Relaxed point defects in SiRh5Cd2B2 (Pmc21)

Each is one defect in a periodic cell, named by the atoms that it adds and removes. Nearby atoms may have rearranged, and its site needn't be the most stable one. Unless it was free, the lattice is the bulk crystal's, which may come from another functional.

One interstitial H atom (B16Cd16HRh40Si8), relaxed in r2SCAN with the lattice free:
81
Lattice="5.7469 -0.0042 5.7439 0 0.0084 -11.4877 0 16.0755 28.7076" pbc="T T T"
Si 1.437 0.005 -7.226
Rh 0.002 1.398 -5.787
Rh 2.875 1.401 -5.787
Rh 0.002 1.39 -2.92
Rh 2.875 1.388 -2.921
Rh 5.746 1.388 -2.921
Si 1.437 0.001 -1.483
Cd 1.437 3.497 -1.478
Rh 2.872 1.394 -0.044
Rh 0.013 5.552 -0.001
B 1.425 6.253 1.327
Cd 4.311 3.442 1.401
Cd 1.432 3.452 1.399
Rh 2.873 1.386 2.824
Rh 0.001 5.633 2.883
Rh 2.868 5.607 2.903
B 1.442 7.151 3.06
Si 4.311 -0.002 4.261
Cd 1.437 3.493 4.266
Cd 4.311 3.493 4.273
Rh 0.007 8.113 4.348
Rh 5.746 1.393 5.701
Rh 0 5.528 5.741
Rh 2.861 5.548 5.743
B 1.425 8.958 5.924
B 4.311 6.213 7.043
Cd 1.442 3.447 7.142
Cd 4.311 3.456 7.137
B 1.45 6.249 7.071
Rh 0.001 7.97 7.227
Rh 2.877 7.995 7.215
Rh 0.007 5.603 8.647
Rh 2.873 5.629 8.627
Rh 0.001 10.51 8.589
B 4.311 7.202 8.732
B 1.432 7.147 8.804
B 1.439 9.871 9.919
Cd 4.311 3.454 10.006
Rh 2.867 8.109 10.092
H 4.311 5.985 10.681
Rh 2.875 5.523 11.485
Rh 0.004 10.476 11.493
Rh 2.879 10.475 11.497
B 4.311 8.943 11.673
B 1.449 8.954 11.667
B 4.311 6.185 12.871
Cd 1.438 12.578 12.871
Rh 2.873 7.966 12.971
Rh 2.874 10.506 14.333
B 4.311 7.133 14.561
B 1.435 9.867 15.663
B 4.311 9.865 15.663
Cd 1.438 12.613 15.736
Cd 4.311 12.611 15.735
Rh 2.875 8.097 15.845
Rh 5.746 8.097 15.845
Rh 2.87 10.472 17.237
Rh 0 14.68 17.169
B 4.311 8.948 17.403
Cd 1.436 12.574 18.615
Cd 4.311 12.574 18.613
Rh 5.744 7.987 18.702
Rh 0 14.667 20.046
Rh 2.874 14.669 20.047
Rh 2.875 10.512 20.079
Rh 5.746 10.512 20.079
B 4.311 9.866 21.41
Cd 1.436 12.609 21.48
Cd 4.311 12.612 21.48
Rh 0.001 14.674 22.914
Rh 2.874 14.676 22.913
Rh 5.742 10.466 22.985
Cd 4.311 12.57 24.359
Si 1.438 16.061 24.354
Si 4.311 16.06 24.352
Rh 0.001 14.665 25.791
Rh 2.874 14.663 25.79
Si 4.311 16.072 27.226
Rh 2.873 14.67 28.658
Si 1.436 16.057 30.097
Si 4.311 16.057 30.098
